Relaxed structures: Sn(100) on V-ended V2AlC(0001) (211 MAX structure)

The metal film is strained to fit the substrate, and the learned potential PET-MAD placed it. DFT then relaxed the substrate's upper half and the film's two nearest planes, with the rest of the film rigid.

The strained film alone (24 Sn atoms), relaxed in r2SCAN+rVV10:
24
Lattice="5.7599 0 0 0 9.9765 0 0 0 33.2129" pbc="T T F"
Sn 0.956 2.005 18.682
Sn 3.832 3.078 18.702
Sn 0.849 5.323 18.684
Sn 3.727 6.383 18.708
Sn 0.951 8.649 18.671
Sn 3.845 9.703 18.697
Sn 3.789 0.378 21.575
Sn 0.908 1.446 21.573
Sn 3.786 3.724 21.585
Sn 0.894 4.759 21.577
Sn 3.775 7.044 21.589
Sn 0.905 8.079 21.571
Sn 0.907 2.158 24.503
Sn 3.787 2.989 24.503
Sn 0.907 5.484 24.503
Sn 3.787 6.315 24.503
Sn 0.907 8.809 24.503
Sn 3.787 9.64 24.503
Sn 3.787 0.495 27.437
Sn 0.907 1.327 27.437
Sn 3.787 3.821 27.437
Sn 0.907 4.652 27.437
Sn 3.787 7.146 27.437
Sn 0.907 7.978 27.437

The substrate's slab alone (16 Al, 16 C and 32 V atoms), relaxed in r2SCAN+rVV10:
64
Lattice="5.7599 0 0 0 9.9765 0 0 0 33.2129" pbc="T T F"
Al 0.001 1.662 5.5
Al 2.881 1.662 5.5
Al 1.441 4.156 5.5
Al 4.321 4.156 5.5
Al 0.001 6.65 5.5
Al 2.881 6.65 5.5
Al 1.441 9.144 5.5
Al 4.321 9.144 5.5
V 1.44 0.832 7.651
V 4.32 0.832 7.651
V 0 3.326 7.651
V 2.88 3.326 7.651
V 1.44 5.82 7.651
V 4.32 5.82 7.651
V 0 8.314 7.651
V 2.88 8.314 7.651
C 0 0 8.779
C 2.88 0 8.779
C 1.44 2.494 8.779
C 4.32 2.494 8.779
C 0 4.988 8.779
C 2.88 4.988 8.779
C 1.44 7.482 8.779
C 4.32 7.482 8.779
V 0 1.663 9.905
V 2.88 1.663 9.905
V 1.44 4.157 9.905
V 4.32 4.157 9.905
V 0 6.651 9.905
V 2.88 6.651 9.905
V 1.44 9.145 9.905
V 4.32 9.145 9.905
Al 1.44 0.831 12.056
Al 4.32 0.831 12.056
Al 0 3.325 12.056
Al 2.88 3.325 12.056
Al 1.44 5.82 12.056
Al 4.32 5.82 12.056
Al 0 8.314 12.056
Al 2.88 8.314 12.056
V 2.878 1.661 14.214
V 5.758 1.661 14.214
V 1.438 4.155 14.214
V 4.318 4.155 14.214
V 2.878 6.649 14.214
V 5.758 6.649 14.214
V 1.438 9.144 14.214
V 4.318 9.144 14.214
C 1.438 2.492 15.363
C 4.318 2.492 15.363
C 2.878 4.986 15.363
C 5.758 4.986 15.363
C 1.438 7.48 15.363
C 4.318 7.48 15.363
C 2.878 9.974 15.363
C 5.758 9.974 15.363
V 1.438 0.829 16.409
V 4.318 0.829 16.409
V 2.878 3.323 16.409
V 5.758 3.323 16.409
V 1.438 5.817 16.409
V 4.318 5.817 16.409
V 2.878 8.311 16.409
V 5.758 8.311 16.409

The strained film alone (24 Sn atoms), relaxed in r2SCAN+rVV10:
24
Lattice="5.7599 0 0 0 9.9765 0 0 0 33.2129" pbc="T T F"
Sn 3.538 3.097 18.631
Sn 3.538 6.422 18.631
Sn 3.538 9.748 18.631
Sn 0.658 2.119 18.654
Sn 0.658 5.444 18.654
Sn 0.658 8.77 18.654
Sn 3.547 0.393 21.516
Sn 0.667 1.432 21.524
Sn 3.547 3.718 21.516
Sn 0.667 4.757 21.524
Sn 3.547 7.044 21.516
Sn 0.667 8.083 21.524
Sn 0.665 2.165 24.452
Sn 3.545 2.996 24.452
Sn 0.665 5.49 24.452
Sn 3.545 6.322 24.452
Sn 0.665 8.816 24.452
Sn 3.545 9.647 24.452
Sn 3.545 0.502 27.386
Sn 0.665 1.334 27.386
Sn 3.545 3.828 27.386
Sn 0.665 4.659 27.386
Sn 3.545 7.153 27.386
Sn 0.665 7.985 27.386
